Relaxed point defects in In2TeSe (P-6m2)

Each is one defect in a periodic cell, named by the atoms that it adds and removes. Nearby atoms may have rearranged, and its site needn't be the most stable one. Unless it was free, the lattice is the bulk crystal's, which may come from another functional.

Te in place of one In atom (In27Se14Te15, charge +1), loosely relaxed in HSE06:
56
Lattice="8.3389 7.2217 0 -2.0847 10.8325 0 0 0 17.249" pbc="T T T"
Te -1.324 10.431 0.422
In 1.98 3.779 1.359
In 4.021 14.464 1.37
In -0.009 7.167 1.526
In 2.236 10.872 1.542
In 4.24 7.247 1.574
In 6.273 10.683 1.564
Te -0.246 11.951 2.416
Te 6.169 16.003 2.439
Te 4.061 4.759 2.929
Te 6.332 8.323 2.949
Te 2.048 8.455 2.921
Te -0.048 4.802 3.006
Te 4.275 12.164 2.95
Se 2.091 3.589 6.106
Se 0.003 7.239 6.106
Se 4.181 7.21 6.106
Se -2.072 10.829 6.116
Se 2.083 10.84 6.101
Se 6.268 10.844 6.118
Se 4.188 14.459 6.113
In 0.01 2.398 7.273
In 2.096 6.012 7.26
In 6.273 6.025 7.28
In 0.012 9.638 7.284
In 4.181 9.625 7.256
In 2.105 13.238 7.281
In 6.274 13.25 7.289
In 0.008 2.479 10.069
In 2.083 6.01 10.052
In 6.203 5.981 10.077
In 0.087 9.596 10.087
In 4.185 9.632 10.051
In 2.097 13.23 10.077
In 6.26 13.269 10.079
Se 4.151 7.224 11.234
Se 6.251 10.853 11.238
Se 0.005 0.006 11.251
Se 2.095 3.616 11.254
Se 0.018 7.216 11.269
Se 2.116 10.833 11.271
Se 4.161 14.441 11.275
In 8.246 7.286 14.108
Te 5.898 8.647 14.316
Te -0.135 4.861 14.389
Te 4.104 4.9 14.37
Te 6.209 15.405 14.433
Te 2.057 8.387 14.517
Te 4.126 12.001 14.495
Te 0.215 12.166 14.491
In 1.981 3.788 15.841
In 3.971 14.429 15.868
In 0.04 7.19 16.007
In 4.167 7.177 16.022
In 2.153 10.719 16.035
In 6.26 10.899 16.026

Te in place of one In atom (In27Se14Te15, atomic moments summing to 0.6 μB), relaxed in HSE06:
56
Lattice="8.3389 7.2217 0 -2.0847 10.8325 0 0 0 17.249" pbc="T T T"
Te 6.157 17.888 0.782
In 1.975 3.597 1.296
In 2.027 10.769 1.319
In 4.153 7.169 1.524
In 6.175 10.696 1.517
In -0.228 7.282 1.578
In 4.271 14.52 1.574
Te -0.365 11.826 2.463
Te 4.038 4.681 2.848
Te -0.047 4.754 2.836
Te 2.016 8.424 2.839
Te 4.03 11.999 2.819
Te 6.216 8.324 2.999
Te 6.182 15.468 3.31
Se 4.19 7.226 6.047
Se 6.26 10.837 6.048
Se 2.081 3.595 6.064
Se 0.021 7.228 6.064
Se -2.073 10.839 6.089
Se 2.071 10.851 6.057
Se 4.136 14.443 6.088
In 0.002 2.414 7.246
In 2.107 6.021 7.216
In 6.262 6.021 7.247
In 0.019 9.631 7.248
In 4.175 9.64 7.205
In 6.261 13.252 7.208
In 2.071 13.239 7.268
In 0.013 2.438 10.033
In 2.114 6.041 10.004
In 6.266 6.033 10.035
In 0.03 9.637 10.036
In 4.194 9.642 9.999
In 6.27 13.262 10.004
In 2.091 13.245 10.054
Se 0.019 0.021 11.198
Se 2.089 3.653 11.201
Se 0.018 7.228 11.187
Se 4.18 7.248 11.194
Se 2.119 10.827 11.206
Se 6.257 10.861 11.187
Se 4.183 14.458 11.197
Te 0.25 12.238 14.161
Te 6.116 8.57 14.317
Te 6.282 15.644 14.381
Te -0.066 4.902 14.519
Te 4.259 4.915 14.502
Te 2.069 8.384 14.539
Te 4.231 12.16 14.558
In 0.13 0.233 15.267
In 2.113 3.694 15.792
In 2.098 10.873 15.813
In -0.055 7.299 16.036
In 4.237 7.285 15.988
In 6.264 10.832 15.99
In 4.242 14.575 16.025

Te in place of one In atom (In27Se14Te15, charge -1), relaxed in HSE06:
56
Lattice="8.3389 7.2217 0 -2.0847 10.8325 0 0 0 17.249" pbc="T T T"
Te -1.737 10.299 0.498
In 1.93 3.559 1.267
In 1.97 10.881 1.412
In -0.22 7.244 1.598
In 4.258 7.23 1.598
In 6.182 10.629 1.598
In 4.273 14.553 1.612
Te -0.517 11.81 2.424
Te 3.989 4.678 2.81
Te 2.008 8.451 2.796
Te 4.061 12.033 2.849
Te -0.032 4.735 2.873
Te 6.252 8.338 3.098
Te 6.2 15.501 3.318
Se 4.17 7.205 6.028
Se 6.259 10.852 6.038
Se 2.076 3.588 6.07
Se 0.018 7.222 6.057
Se -2.077 10.834 6.087
Se 2.064 10.847 6.05
Se 4.128 14.435 6.08
In -0.012 2.412 7.235
In 2.102 6.021 7.217
In 6.247 6.015 7.226
In 0.015 9.623 7.238
In 4.178 9.626 7.166
In 6.257 13.253 7.205
In 2.068 13.234 7.266
In 0.001 2.436 10.023
In 2.099 6.036 10.001
In 6.252 6.022 10.018
In 0.025 9.625 10.027
In 4.192 9.628 9.965
In 6.263 13.267 10.002
In 2.084 13.236 10.052
Se 0.008 0.013 11.178
Se 2.078 3.648 11.192
Se 0.011 7.227 11.198
Se 4.173 7.245 11.182
Se 2.122 10.809 11.187
Se 6.242 10.857 11.169
Se 4.17 14.456 11.198
Te 0.306 12.27 14.097
Te 6.085 8.625 14.328
Te 6.268 15.643 14.372
Te -0.097 4.903 14.492
Te 4.256 4.959 14.541
Te 2.057 8.422 14.625
Te 4.214 12.175 14.618
In 0.135 0.291 15.142
In 2.087 3.702 15.76
In 2.045 10.925 15.9
In -0.081 7.284 16.064
In 4.25 7.32 16.06
In 6.262 10.868 16.056
In 4.241 14.607 16.064

Te in place of one In atom (In27Se14Te15, charge +3), relaxed in HSE06:
56
Lattice="8.3389 7.2217 0 -2.0847 10.8325 0 0 0 17.249" pbc="T T T"
In 4.079 7.16 1.411
In 2.023 10.815 1.442
In 1.962 3.68 1.456
In 0.009 7.244 1.48
In 6.191 10.859 1.451
In 4.078 14.481 1.468
Te 8.287 7.234 1.599
Te 2.091 8.451 2.95
Te 4.082 12.056 2.909
Te 4.06 4.793 2.95
Te -0.121 4.858 2.964
Te 6.176 8.387 2.983
Te -0.117 12.042 3.016
Te 6.206 15.717 3.031
Se 2.155 3.581 6.033
Se 0.05 7.231 6.043
Se 4.257 7.231 6.04
Se 4.249 14.437 6.042
Se -2.016 10.829 6.08
Se 2.152 10.825 6.055
Se 6.321 10.822 6.061
In 0.075 2.406 7.228
In 2.161 6.013 7.182
In 6.325 6.003 7.219
In 0.08 9.623 7.235
In 4.249 9.624 7.249
In 2.162 13.225 7.231
In 6.328 13.234 7.241
In 0.068 2.514 10.02
In 2.153 6.015 9.979
In 6.227 5.954 10.007
In 0.17 9.575 10.031
In 4.259 9.626 10.04
In 2.144 13.219 10.023
In 6.319 13.258 10.031
Se -2.034 10.827 11.129
Se 2.16 3.637 11.193
Se 0.084 7.199 11.205
Se 4.207 7.208 11.194
Se 2.178 10.828 11.226
Se 6.318 10.86 11.217
Se 4.209 14.423 11.208
In 8.285 7.218 13.901
Te 5.932 8.604 14.239
Te 0.188 12.222 14.263
Te 6.187 15.332 14.257
Te 4.078 4.795 14.488
Te -0.085 4.868 14.503
Te 2.017 8.412 14.491
Te 4.085 12.054 14.618
In 1.961 3.625 15.925
In 4.148 7.197 15.881
In -0.056 7.288 15.948
In 1.96 10.797 15.922
In 6.24 10.818 15.93
In 4.095 14.522 15.944
